Relaxed structures: RaSrBr4

Biaxial strain was applied to RaSrBr4 in the (0001) plane. Positive strain is tensile. Indices refer to the conventional cell of the ordered crystal (R-3m). On the cubic axes of the simpler crystal in which Sr and Ra aren't told apart, (0001) is of the type {111}. The atoms and the rest of the lattice relaxed, so that the only stress is the imposed one.

RaSrBr4 (R-3m), +1% biaxial strain in the (0001) plane, relaxed in r2SCAN:
{"group": "R-3m", "cell": {"a": 5.489, "c": 26.072}, "sites": [["Br", "6c", 0, 0, 0.1309], ["Br", "6c", 0, 0, 0.3794], ["Ra", "3a", 0, 0, 0], ["Sr", "3b", 0, 0, 0.5]]}

RaSrBr4 (R-3m), +1% biaxial strain in the (0001) plane, relaxed in PBEsol:
{"group": "R-3m", "cell": {"a": 5.402, "c": 25.686}, "sites": [["Br", "6c", 0, 0, 0.1309], ["Br", "6c", 0, 0, 0.3792], ["Ra", "3a", 0, 0, 0], ["Sr", "3b", 0, 0, 0.5]]}

RaSrBr4 (R-3m), +2% biaxial strain in the (0001) plane, relaxed in r2SCAN:
{"group": "R-3m", "cell": {"a": 5.543, "c": 25.77}, "sites": [["Br", "6c", 0, 0, 0.1318], ["Br", "6c", 0, 0, 0.3787], ["Ra", "3a", 0, 0, 0], ["Sr", "3b", 0, 0, 0.5]]}

RaSrBr4 (R-3m), +2% biaxial strain in the (0001) plane, relaxed in PBEsol:
{"group": "R-3m", "cell": {"a": 5.456, "c": 25.387}, "sites": [["Br", "6c", 0, 0, 0.1318], ["Br", "6c", 0, 0, 0.3784], ["Ra", "3a", 0, 0, 0], ["Sr", "3b", 0, 0, 0.5]]}

RaSrBr4 (R-3m), +3% biaxial strain in the (0001) plane, relaxed in r2SCAN:
{"group": "R-3m", "cell": {"a": 5.597, "c": 25.477}, "sites": [["Br", "6c", 0, 0, 0.1327], ["Br", "6c", 0, 0, 0.3779], ["Ra", "3a", 0, 0, 0], ["Sr", "3b", 0, 0, 0.5]]}

RaSrBr4 (R-3m), +3% biaxial strain in the (0001) plane, relaxed in PBEsol:
{"group": "R-3m", "cell": {"a": 5.509, "c": 25.096}, "sites": [["Br", "6c", 0, 0, 0.1328], ["Br", "6c", 0, 0, 0.3775], ["Ra", "3a", 0, 0, 0], ["Sr", "3b", 0, 0, 0.5]]}

RaSrBr4 (R-3m), +3% biaxial strain in the (0001) plane, other dimensions held, relaxed in r2SCAN:
{"group": "R-3m", "cell": {"a": 5.597, "c": 26.386}, "sites": [["Br", "6c", 0, 0, 0.1309], ["Br", "6c", 0, 0, 0.3793], ["Ra", "3a", 0, 0, 0], ["Sr", "3b", 0, 0, 0.5]]}

RaSrBr4 (R-3m), +3% biaxial strain in the (0001) plane, other dimensions held, relaxed in PBEsol:
{"group": "R-3m", "cell": {"a": 5.509, "c": 25.997}, "sites": [["Br", "6c", 0, 0, 0.1308], ["Br", "6c", 0, 0, 0.379], ["Ra", "3a", 0, 0, 0], ["Sr", "3b", 0, 0, 0.5]]}
